Relaxed structures: F-43m BeS(110) on Im-3 IrP3(110)

6 cells of BeS(110) on 2 of IrP3(110), with [1-1-1] along [001]; the film is strained by −4.8% and −4.8% in the plane and +3.0% along its normal. The learned potential PET-MAD placed the film on the substrate, for up to three pairs of terminations. DFT then relaxed up to 6 Å on each side of the interface, with the rest of the substrate held and the rest of the film rigid, and the same atoms of each slab alone.

The strained slab of F-43m BeS(110) alone (66 Be and 66 S atoms), relaxed in r2SCAN+rVV10:
132
Lattice="4.63 6.5479 0 -9.2601 6.5479 0 0 0 32" pbc="T T F"
S -1.688 1.652 7.015
S 1.399 2.743 7.016
S -6.317 4.926 7.016
S -3.23 6.018 7.015
S -0.144 7.109 7.015
S -4.774 10.382 7.016
Be 0.181 1.275 7.521
Be -4.447 4.55 7.521
Be -1.361 5.641 7.521
Be 1.725 6.732 7.521
Be -5.992 8.914 7.521
Be -2.904 10.006 7.521
Be -2.023 2.603 8.854
Be 1.063 3.695 8.854
Be -6.654 5.877 8.854
Be -3.567 6.969 8.854
Be -0.48 8.06 8.854
Be -5.111 11.334 8.854
S -3.972 3.205 8.951
S -0.886 4.297 8.951
S 2.2 5.388 8.951
S -8.603 6.479 8.951
S -5.516 7.57 8.951
S -2.429 8.662 8.951
Be 0.284 0.982 10.715
S -1.663 1.577 10.678
S 1.425 2.669 10.678
Be -4.345 4.256 10.714
S -6.292 4.851 10.678
Be -1.258 5.347 10.714
S -3.205 5.943 10.678
Be 1.828 6.438 10.714
S -0.119 7.034 10.678
Be -5.888 8.621 10.715
Be -2.802 9.712 10.714
S -4.749 10.308 10.678
Be -2.027 2.611 12.458
S -3.974 3.203 12.458
Be 1.06 3.703 12.458
S -0.887 4.295 12.458
S 2.199 5.386 12.458
Be -6.657 5.885 12.458
S -8.604 6.477 12.458
Be -3.57 6.977 12.458
S -5.517 7.569 12.458
Be -0.484 8.068 12.458
S -2.431 8.66 12.458
Be -5.114 11.342 12.458
Be 0.288 0.974 14.229
S -1.659 1.566 14.229
S 1.428 2.658 14.229
Be -4.342 4.248 14.229
S -6.289 4.84 14.229
Be -1.255 5.34 14.229
S -3.202 5.932 14.229
Be 1.831 6.431 14.229
S -0.116 7.023 14.229
Be -5.885 8.614 14.229
Be -2.799 9.705 14.229
S -4.746 10.297 14.229
Be -2.027 2.611 16
S -3.974 3.203 16
Be 1.06 3.703 16
S -0.887 4.295 16
S 2.199 5.386 16
Be -6.657 5.885 16
S -8.604 6.477 16
Be -3.57 6.977 16
S -5.517 7.569 16
Be -0.484 8.068 16
S -2.431 8.66 16
Be -5.114 11.342 16
Be 0.288 0.974 17.771
S -1.659 1.566 17.771
S 1.428 2.658 17.771
Be -4.342 4.248 17.771
S -6.289 4.84 17.771
Be -1.255 5.34 17.771
S -3.202 5.932 17.771
Be 1.831 6.431 17.771
S -0.116 7.023 17.771
Be -5.885 8.614 17.771
Be -2.799 9.705 17.771
S -4.746 10.297 17.771
Be -2.027 2.611 19.542
S -3.974 3.203 19.542
Be 1.06 3.703 19.542
S -0.887 4.295 19.542
S 2.199 5.386 19.542
Be -6.657 5.885 19.542
S -8.604 6.477 19.542
Be -3.57 6.977 19.542
S -5.517 7.569 19.542
Be -0.484 8.068 19.542
S -2.431 8.66 19.542
Be -5.114 11.342 19.542
Be 0.287 0.98 21.281
S -1.661 1.577 21.323
S 1.425 2.669 21.323
Be -4.343 4.254 21.281
S -6.292 4.851 21.323
Be -1.257 5.345 21.281
S -3.205 5.943 21.323
Be 1.83 6.437 21.281
S -0.118 7.034 21.323
Be -5.887 8.619 21.281
Be -2.8 9.711 21.281
S -4.748 10.308 21.323
S -3.972 3.204 23.046
S -0.886 4.295 23.046
S 2.201 5.387 23.046
S -8.602 6.478 23.046
S -5.515 7.569 23.046
S -2.429 8.661 23.046
Be -2.023 2.607 23.135
Be 1.063 3.699 23.135
Be -6.654 5.881 23.135
Be -3.567 6.973 23.135
Be -0.48 8.064 23.135
Be -5.11 11.338 23.135
Be 0.177 1.297 24.451
Be -4.454 4.571 24.451
Be -1.367 5.662 24.451
Be 1.72 6.754 24.451
Be -5.997 8.936 24.451
Be -2.91 10.028 24.451
S -1.688 1.66 24.974
S 1.399 2.751 24.974
S -6.318 4.934 24.974
S -3.231 6.025 24.974
S -0.144 7.116 24.974
S -4.774 10.39 24.974
